Relaxed structures: Pm-3m YbHg(110) on I-42m Cu2ZnGeS4(110)

2 cells of YbHg(110) on 1 of Cu2ZnGeS4(110), with [1-1-1] along [1-11]; the film is strained by +2.9% and +2.3% in the plane and −1.7% along its normal. The learned potential PET-MAD placed the film on the substrate, for up to three pairs of terminations. DFT then relaxed up to 6 Å on each side of the interface, with the rest of the substrate held and the rest of the film rigid, and the same atoms of each slab alone.

The interface (12 Cu, 6 Ge, 10 Hg, 24 S, 10 Yb and 6 Zn atoms), relaxed in r2SCAN+rVV10:
68
Lattice="6.4677 0 0 -2.1862 6.0871 0 0 0 48" pbc="T T F"
S -1.234 5.562 6.698
Cu -0.775 3.652 7.43
S 2.104 5.486 8.535
Ge 4.291 6.004 8.589
S -0.021 2.22 8.788
Zn 1.931 3.352 9.193
S -1.106 5.361 10.513
Cu 1.097 5.988 10.503
Cu -1.104 3.1 10.614
S 3.255 2.241 10.68
Zn 0 0 12.455
S 0.002 2.342 12.455
Ge 2.141 3.044 12.455
S 2.079 5.294 12.455
Cu 3.234 0 14.316
S 3.241 2.269 14.26
Cu -1.093 3.044 14.316
S -1.086 5.313 14.371
Ge 0 0 16.176
S -0.062 2.25 16.176
Zn 2.141 3.044 16.176
S 2.143 5.385 16.176
Cu 3.234 0 18.037
Cu -1.093 3.044 18.037
S -1.086 5.313 17.981
S 3.241 2.269 18.092
Zn 0 0 19.897
S 0.002 2.342 19.897
Ge 2.141 3.044 19.897
S 2.079 5.294 19.897
S 3.241 2.269 21.702
Cu 3.234 0 21.758
Cu -1.093 3.044 21.758
S -1.086 5.313 21.813
Zn 2.084 3.083 23.529
S -0.094 2.25 23.653
S 2.145 5.415 23.656
Ge -2.16 6.081 23.653
S 3.205 2.284 25.386
S -1.061 5.3 25.464
Cu 3.27 0.016 25.579
Cu 5.344 3.014 25.552
Ge 2.017 3.093 27.091
S 2.248 5.312 27.437
S -0.052 2.382 27.474
Zn -1.727 6.029 27.637
Cu 0.52 6.029 28.733
S 3.157 2.251 28.801
Yb 3.306 4.533 30.225
Yb 0.909 1.649 30.256
Hg -0.102 4.63 30.811
Hg 4.357 1.236 31.028
Hg 2.314 2.732 33.014
Hg -1.97 5.897 33.09
Yb -0.941 2.861 33.248
Yb 1.247 5.737 33.297
Yb 1.245 1.267 35.743
Hg 4.479 1.267 35.743
Hg 0.152 4.31 35.743
Yb 3.386 4.31 35.743
Yb -0.917 2.788 38.36
Hg 2.319 2.789 38.447
Hg -2.008 5.832 38.447
Yb 1.224 5.831 38.36
Hg 4.477 1.264 40.951
Hg 0.15 4.308 40.951
Yb 1.245 1.266 41.061
Yb 3.386 4.309 41.061

The strained slab of Pm-3m YbHg(110) alone (10 Hg and 10 Yb atoms), relaxed in r2SCAN+rVV10:
20
Lattice="6.4677 0 0 -2.1862 6.0871 0 0 0 24" pbc="T T F"
Yb 1.305 1.228 6.867
Hg 4.551 1.291 6.94
Hg 0.158 4.239 6.942
Yb 3.404 4.302 6.868
Hg 2.353 2.765 9.417
Hg -1.972 5.809 9.417
Yb 1.261 5.809 9.428
Yb -0.88 2.765 9.454
Yb 1.283 1.244 12.001
Hg 4.517 1.244 12.001
Hg 0.19 4.287 12.001
Yb 3.424 4.287 12.001
Yb -0.879 2.765 14.618
Yb 1.262 5.808 14.618
Hg 2.357 2.766 14.706
Hg -1.97 5.81 14.706
Hg 4.515 1.241 17.209
Hg 0.188 4.285 17.209
Yb 1.283 1.243 17.32
Yb 3.424 4.287 17.32
